Relaxed surfaces of TaNiPd4Au4 (Cmmm)

Miller indices refer to the conventional cell with roughly a = 3.9 Å, b = 20.0 Å, c = 3.9 Å. A slab's termination, or an adsorbate's site, needn't be the most stable one. Unless it was free, the lattice is the bulk crystal's, which may come from another functional.

A (010) slab (8 Au, 2 Ni, 8 Pd and 2 Ta atoms), relaxed in PBEsol:
20
Lattice="3.9398 0 0 0 3.9279 0 0 0 32.5976" pbc="T T F"
Au 0 0 7.464
Au 1.97 1.964 7.562
Pd 1.97 0 9.572
Pd 0 1.964 9.571
Ni 1.97 1.964 11.336
Ta 0 0 11.354
Pd 1.97 0 13.121
Pd 0 1.964 13.14
Au 0 0 15.248
Au 1.97 1.964 15.184
Au 1.97 0 17.349
Au 0 1.964 17.414
Pd 0 0 19.477
Pd 1.97 1.964 19.457
Ta 1.97 0 21.244
Ni 0 1.964 21.262
Pd 0 0 23.025
Pd 1.97 1.964 23.027
Au 0 1.964 25.035
Au 1.97 0 25.133
